Relaxed structures: Im-3m Nb(110) on P-3m1 BaMg2P2(10-11)

19 cells of Nb(110) on 4 of BaMg2P2(10-11), with [1-1-5] along [1-210]; the film is strained by +2.0% and −1.0% in the plane and −0.7% along its normal. The learned potential PET-MAD placed the film on the substrate, for up to three pairs of terminations. DFT then relaxed up to 6 Å on each side of the interface, with the rest of the substrate held and the rest of the film rigid, and the same atoms of each slab alone.

The interface (Ba28Mg56Nb95P56), relaxed in r2SCAN+rVV10:
235
Lattice="-8.7 0 0 0 -16.9263 0 0 0 46.08" pbc="T T F"
Mg -4.349 -13.741 6.752
Mg 0 -13.741 6.752
Mg -6.524 -5.278 6.752
Mg -2.175 -5.278 6.752
P -6.523 -12.518 7.145
P -2.173 -12.518 7.145
P -8.698 -4.054 7.145
P -4.348 -4.054 7.145
Ba -8.697 -10.03 7.254
Ba -4.348 -10.03 7.254
Ba -6.522 -1.567 7.254
Ba -2.172 -1.567 7.254
P -4.35 -16.107 7.595
P 0 -16.107 7.595
P -6.525 -7.644 7.595
P -2.175 -7.644 7.595
Mg -6.524 -14.935 8.419
Mg -2.174 -14.935 8.419
Mg -8.699 -6.472 8.419
Mg -4.349 -6.472 8.419
Mg -6.525 -12.075 9.732
Mg -2.175 -12.075 9.732
Mg -4.35 -3.612 9.732
Mg 0 -3.612 9.732
P -4.351 -10.827 10.486
P 0 -10.827 10.486
P -6.526 -2.363 10.486
P -2.175 -2.363 10.486
Ba -4.35 -16.855 10.738
Ba 0 -16.855 10.738
Ba -6.525 -8.392 10.738
Ba -2.175 -8.392 10.738
P -6.526 -14.4 10.952
P -2.176 -14.4 10.952
P -4.351 -5.937 10.952
P -0.001 -5.937 10.952
Mg -4.35 -13.168 11.696
Mg 0 -13.168 11.696
Mg -6.525 -4.705 11.696
Mg -2.175 -4.705 11.696
Mg -4.35 -10.387 13.118
Mg 0 -10.387 13.118
Mg -6.525 -1.924 13.118
Mg -2.175 -1.924 13.118
P -6.525 -9.149 13.905
P -2.175 -9.149 13.905
P -4.35 -0.685 13.905
P 0 -0.685 13.905
Ba -6.525 -15.171 14.094
Ba -2.175 -15.171 14.094
Ba -4.35 -6.708 14.094
Ba 0 -6.708 14.094
P -4.35 -12.73 14.283
P 0 -12.73 14.283
P -6.525 -4.267 14.283
P -2.175 -4.267 14.283
Mg -6.525 -11.491 15.069
Mg -2.175 -11.491 15.069
Mg -4.35 -3.028 15.069
Mg 0 -3.028 15.069
Mg -6.525 -8.71 16.491
Mg -2.175 -8.71 16.491
Mg -4.35 -0.247 16.491
Mg 0 -0.247 16.491
P -6.525 -15.935 17.278
P -2.175 -15.935 17.278
P -4.35 -7.472 17.278
P 0 -7.472 17.278
Ba -4.35 -13.494 17.467
Ba 0 -13.494 17.467
Ba -6.525 -5.031 17.467
Ba -2.175 -5.031 17.467
P -6.525 -11.053 17.656
P -2.175 -11.053 17.656
P -4.35 -2.59 17.656
P 0 -2.59 17.656
Mg -4.35 -9.814 18.443
Mg 0 -9.814 18.443
Mg -6.525 -1.351 18.443
Mg -2.175 -1.351 18.443
Mg -6.525 -15.496 19.865
Mg -2.175 -15.496 19.865
Mg -4.35 -7.033 19.865
Mg 0 -7.033 19.865
P -4.35 -14.258 20.652
P 0 -14.258 20.652
P -6.525 -5.795 20.652
P -2.175 -5.795 20.652
Ba -6.525 -11.817 20.841
Ba -2.175 -11.817 20.841
Ba -4.35 -3.354 20.841
Ba 0 -3.354 20.841
P -4.35 -9.376 21.029
P 0 -9.376 21.029
P -6.525 -0.913 21.029
P -2.175 -0.913 21.029
Mg -4.35 -16.601 21.816
Mg 0 -16.601 21.816
Mg -6.525 -8.138 21.816
Mg -2.175 -8.138 21.816
Mg -4.35 -13.819 23.238
Mg 0 -13.819 23.238
Mg -6.525 -5.356 23.238
Mg -2.175 -5.356 23.238
P -2.177 -12.613 24.018
P -8.689 -4.152 24.042
P -4.362 -4.138 24.014
P -6.497 -12.611 24.094
Ba -8.683 -10.145 24.195
Ba -4.35 -10.15 24.234
Ba -6.525 -1.679 24.24
Ba -2.188 -1.687 24.23
P -2.169 -7.686 24.348
P -8.691 -16.145 24.425
P -4.357 -16.145 24.41
P -6.535 -7.707 24.397
Mg -4.359 -6.496 25.125
Mg -2.164 -14.947 25.205
Mg -8.694 -6.503 25.166
Mg -6.524 -14.941 25.251
Mg -2.121 -12.028 26.509
Mg -0.034 -3.604 26.537
Mg -6.543 -11.991 26.626
Mg -4.393 -3.678 26.575
P -0.009 -10.953 27.326
Ba -2.161 -8.567 27.342
P -2.198 -2.602 27.37
Ba -4.277 -0.192 27.448
Mg -4.31 -13.476 27.509
Ba -6.479 -8.653 27.521
Ba -0.022 -0.201 27.507
P -4.278 -10.996 27.624
P -6.601 -2.616 27.562
P -4.388 -6.213 27.709
Mg -6.577 -5.128 27.79
Mg -0.034 -13.451 27.93
Mg -2.242 -5.049 27.902
P -2.239 -14.641 27.952
P -6.406 -14.649 28.133
P -0.059 -6.297 28.316
Nb -8.611 -11.043 29.941
Nb -5.354 -11.923 30.015
Nb -2.54 -2.92 29.975
Nb -4.391 -14.616 30.122
Nb -2.177 -12.834 30.068
Nb -3.162 -10.147 30.105
Nb -4.7 -4.806 30.115
Nb -7.967 -3.921 30.08
Nb -5.772 -2.201 30.07
Nb -3.899 -7.417 30.166
Nb -6.608 -16.374 30.251
Nb -1.187 -15.405 30.255
Nb -0.713 -8.403 30.273
Nb -7.089 -6.536 30.335
Nb -7.549 -13.696 30.376
Nb -3.501 -0.398 30.439
Nb -6.253 -9.274 30.487
Nb -1.516 -5.68 30.459
Nb -0.213 -1.204 30.485
Nb -3.723 -12.357 32.412
Nb -1.454 -10.631 32.437
Nb -5.068 -16.826 32.503
Nb -8.246 -15.892 32.527
Nb -2.757 -15.004 32.476
Nb -5.954 -14.118 32.526
Nb -0.525 -13.187 32.514
Nb -6.919 -11.487 32.483
Nb -4.602 -9.715 32.484
Nb -7.853 -8.829 32.509
Nb -2.309 -7.946 32.472
Nb -5.453 -6.994 32.495
Nb -3.222 -5.208 32.527
Nb -6.401 -4.308 32.451
Nb -0.911 -3.454 32.479
Nb -4.126 -2.585 32.492
Nb -7.318 -1.686 32.517
Nb -8.667 -6.137 32.556
Nb -1.852 -0.779 32.551
Nb -6.658 -16.366 34.798
Nb -1.164 -15.475 34.798
Nb -4.369 -14.584 34.798
Nb -7.574 -13.693 34.798
Nb -2.079 -12.802 34.798
Nb -5.285 -11.912 34.798
Nb -8.49 -11.021 34.798
Nb -2.995 -10.13 34.798
Nb -6.2 -9.239 34.798
Nb -0.706 -8.348 34.798
Nb -3.911 -7.457 34.798
Nb -7.116 -6.566 34.798
Nb -1.621 -5.676 34.798
Nb -4.827 -4.785 34.798
Nb -8.032 -3.894 34.798
Nb -2.537 -3.003 34.798
Nb -5.743 -2.112 34.798
Nb -0.248 -1.221 34.798
Nb -3.453 -0.33 34.798
Nb -5.056 -16.808 37.129
Nb -8.261 -15.917 37.129
Nb -2.767 -15.026 37.129
Nb -5.972 -14.135 37.129
Nb -0.477 -13.245 37.129
Nb -3.682 -12.354 37.129
Nb -6.888 -11.463 37.129
Nb -1.393 -10.572 37.129
Nb -4.598 -9.681 37.129
Nb -7.804 -8.79 37.129
Nb -2.309 -7.899 37.129
Nb -5.514 -7.008 37.129
Nb -0.019 -6.118 37.129
Nb -3.225 -5.227 37.129
Nb -6.43 -4.336 37.129
Nb -0.935 -3.445 37.129
Nb -4.14 -2.554 37.129
Nb -7.346 -1.663 37.129
Nb -1.851 -0.772 37.129
Nb -6.662 -16.36 39.34
Nb -1.167 -15.469 39.34
Nb -4.373 -14.578 39.34
Nb -7.578 -13.687 39.34
Nb -2.083 -12.796 39.34
Nb -5.288 -11.905 39.34
Nb -8.494 -11.014 39.34
Nb -2.999 -10.124 39.34
Nb -6.204 -9.233 39.34
Nb -0.71 -8.342 39.34
Nb -3.915 -7.451 39.34
Nb -7.12 -6.56 39.34
Nb -1.625 -5.669 39.34
Nb -4.831 -4.779 39.34
Nb -8.036 -3.888 39.34
Nb -2.541 -2.997 39.34
Nb -5.746 -2.106 39.34
Nb -0.252 -1.215 39.34
Nb -3.457 -0.324 39.34

The strained slab of Im-3m Nb(110) alone (Nb95), relaxed in r2SCAN+rVV10:
95
Lattice="-8.7 0 0 0 -16.9263 0 0 0 22.4" pbc="T T F"
Nb -6.647 -16.383 6.66
Nb -1.153 -15.492 6.66
Nb -4.358 -14.601 6.66
Nb -7.563 -13.71 6.66
Nb -2.068 -12.819 6.66
Nb -5.274 -11.929 6.66
Nb -8.479 -11.038 6.66
Nb -2.984 -10.147 6.66
Nb -6.19 -9.256 6.66
Nb -0.695 -8.365 6.66
Nb -3.9 -7.474 6.66
Nb -7.105 -6.583 6.66
Nb -1.611 -5.693 6.66
Nb -4.816 -4.802 6.66
Nb -8.021 -3.911 6.66
Nb -2.526 -3.02 6.66
Nb -5.732 -2.129 6.66
Nb -0.237 -1.238 6.66
Nb -3.442 -0.347 6.66
Nb -5.041 -16.831 8.871
Nb -8.246 -15.94 8.871
Nb -2.752 -15.05 8.871
Nb -5.957 -14.159 8.871
Nb -0.462 -13.268 8.871
Nb -3.667 -12.377 8.871
Nb -6.873 -11.486 8.871
Nb -1.378 -10.595 8.871
Nb -4.583 -9.704 8.871
Nb -7.788 -8.814 8.871
Nb -2.294 -7.923 8.871
Nb -5.499 -7.032 8.871
Nb -0.004 -6.141 8.871
Nb -3.209 -5.25 8.871
Nb -6.415 -4.359 8.871
Nb -0.92 -3.468 8.871
Nb -4.125 -2.578 8.871
Nb -7.331 -1.687 8.871
Nb -1.836 -0.796 8.871
Nb -6.642 -16.389 11.198
Nb -1.148 -15.498 11.198
Nb -4.353 -14.608 11.198
Nb -7.558 -13.717 11.198
Nb -2.063 -12.826 11.198
Nb -5.269 -11.935 11.198
Nb -8.474 -11.044 11.198
Nb -2.979 -10.153 11.198
Nb -6.184 -9.262 11.198
Nb -0.69 -8.372 11.198
Nb -3.895 -7.481 11.198
Nb -7.1 -6.59 11.198
Nb -1.605 -5.699 11.198
Nb -4.811 -4.808 11.198
Nb -8.016 -3.917 11.198
Nb -2.521 -3.026 11.198
Nb -5.727 -2.136 11.198
Nb -0.232 -1.245 11.198
Nb -3.437 -0.354 11.198
Nb -5.04 -16.831 13.529
Nb -8.245 -15.94 13.529
Nb -2.751 -15.05 13.529
Nb -5.956 -14.159 13.529
Nb -0.461 -13.268 13.529
Nb -3.666 -12.377 13.529
Nb -6.872 -11.486 13.529
Nb -1.377 -10.595 13.529
Nb -4.582 -9.704 13.529
Nb -7.788 -8.814 13.529
Nb -2.293 -7.923 13.529
Nb -5.498 -7.032 13.529
Nb -0.003 -6.141 13.529
Nb -3.209 -5.25 13.529
Nb -6.414 -4.359 13.529
Nb -0.919 -3.468 13.529
Nb -4.124 -2.578 13.529
Nb -7.33 -1.687 13.529
Nb -1.835 -0.796 13.529
Nb -6.646 -16.383 15.739
Nb -1.151 -15.492 15.739
Nb -4.357 -14.601 15.739
Nb -7.562 -13.711 15.739
Nb -2.067 -12.82 15.739
Nb -5.272 -11.929 15.739
Nb -8.478 -11.038 15.739
Nb -2.983 -10.147 15.739
Nb -6.188 -9.256 15.739
Nb -0.694 -8.366 15.739
Nb -3.899 -7.475 15.739
Nb -7.104 -6.584 15.739
Nb -1.609 -5.693 15.739
Nb -4.815 -4.802 15.739
Nb -8.02 -3.911 15.739
Nb -2.525 -3.02 15.739
Nb -5.73 -2.129 15.739
Nb -0.236 -1.239 15.739
Nb -3.441 -0.348 15.739
